Relaxed point defects in CaZnGa2O5 (Cmcm)

Each is one defect in a periodic cell, named by the atoms that it adds and removes. Nearby atoms may have rearranged, and its site needn't be the most stable one. Unless it was free, the lattice is the bulk crystal's, which may come from another functional.

One O vacancy (Ca14Ga28O69Zn14), relaxed in r2SCAN:
125
Lattice="0 -10.124 0 -10.4802 15.186 0 0 0 -12.2892" pbc="T T T"
Zn -1.504 -5.058 -12.279
Zn -5.992 0 -12.286
Zn -8.969 10.138 -12.272
O -4.483 1.573 -11.653
O -1.499 1.572 -11.662
O -8.982 6.639 -11.664
O -2.993 -3.491 -11.644
O -7.484 1.573 -11.649
O -5.987 6.632 -11.643
O -10.475 11.698 -11.649
Ga 0 -7.348 -10.972
Ga -1.496 -2.296 -10.955
Ga -5.983 2.767 -10.952
Ga -8.977 12.893 -10.951
Ga -4.494 -2.289 -10.947
Ga -2.989 2.765 -10.945
Ga -7.485 7.836 -10.944
O -1.494 -6.04 -10.627
O -5.99 -0.971 -10.625
O -2.995 -0.975 -10.635
O -7.48 4.086 -10.636
O -4.483 4.083 -10.634
O -8.988 9.149 -10.622
O -10.475 14.208 -10.639
O -0.003 -8.166 -9.26
Ca -2.992 -4.767 -9.218
O -4.491 -3.063 -9.212
O -1.498 -3.057 -9.217
Ca -4.492 0.284 -9.208
Ca -1.499 0.25 -9.234
O -5.978 1.996 -9.222
O -2.976 1.983 -9.209
Ca -8.977 5.316 -9.211
Ca -5.989 5.353 -9.216
O -7.495 7.053 -9.214
Ca -10.474 10.431 -9.192
Ca -7.49 10.416 -9.185
O -8.977 12.128 -9.213
O -1.49 -6.038 -7.806
O -5.985 -0.974 -7.798
O -2.992 -0.973 -7.792
O -0.005 -0.967 -7.796
O -7.486 4.101 -7.8
O -4.485 4.092 -7.803
O -8.99 9.151 -7.775
Ga -10.463 7.81 -7.575
Ga -4.496 -2.294 -7.474
Ga -1.493 -2.291 -7.469
Ga -5.988 2.784 -7.488
Ga -2.994 2.775 -7.481
Ga -7.487 7.836 -7.479
Ga -8.98 12.862 -7.457
O -2.98 -3.507 -6.783
O -0.014 -3.473 -6.787
O -7.43 1.619 -6.795
O -4.458 1.593 -6.777
O -8.993 6.649 -6.79
O -5.98 6.628 -6.788
O -1.431 1.657 -6.739
Zn -6.2 0.02 -6.159
Zn -1.542 -5.071 -6.13
Zn -3.138 -0.031 -6.126
Zn -0.054 0.007 -6.142
Zn -7.521 5.063 -6.14
Zn -4.538 5.074 -6.146
Zn -9.431 9.728 -5.894
O -4.463 -1.585 -5.5
O -1.492 -1.559 -5.485
O -8.982 3.495 -5.502
O -5.977 3.521 -5.489
O -2.979 3.508 -5.493
O -7.424 8.552 -5.506
Ga -2.991 -2.765 -4.798
Ga -7.511 2.277 -4.829
Ga -4.527 2.301 -4.815
Ga -1.564 2.256 -4.789
Ga -8.994 7.377 -4.791
Ga -5.982 7.361 -4.799
Ga -10.477 12.406 -4.816
O -0.016 -9.109 -4.493
O -1.507 -4.08 -4.471
O -5.994 0.979 -4.497
O -3.009 0.97 -4.489
O -4.498 6.041 -4.481
O -7.51 6.054 -4.49
O -8.993 11.082 -4.513
O -1.483 -7.045 -3.091
Ca -2.999 -5.341 -3.072
O -3.002 -1.99 -3.061
Ca -4.499 -0.279 -3.071
Ca -1.498 -0.305 -3.068
O -7.491 3.061 -3.084
O -4.488 3.067 -3.076
Ca -8.983 4.776 -3.074
Ca -5.994 4.772 -3.084
O -5.991 8.138 -3.064
Ca -7.487 9.854 -3.077
O -10.475 13.186 -3.071
Ca -0.001 -5.321 -2.998
O -8.978 8.144 -3.048
O -0.001 -9.146 -1.662
O -5.986 0.979 -1.654
O -2.99 0.979 -1.665
O -7.481 6.039 -1.658
O -4.494 6.041 -1.653
O -1.502 -4.077 -1.643
O -8.976 11.107 -1.645
Ga -1.496 -7.831 -1.342
Ga -2.998 -2.766 -1.33
Ga -7.481 2.3 -1.343
Ga -4.487 2.297 -1.338
Ga -8.976 7.355 -1.324
Ga -5.988 7.358 -1.335
Ga -10.477 12.431 -1.328
O -2.988 3.497 -0.651
O -0.005 -6.624 -0.644
O -4.491 -1.567 -0.631
O -1.496 -1.564 -0.638
O -8.979 3.5 -0.642
O -5.985 3.494 -0.642
O -7.479 8.559 -0.626
Zn -2.998 0.005 -0.003
Zn -10.478 5.067 -0.001
Zn -7.479 5.065 -0.001
Zn -4.492 5.061 0
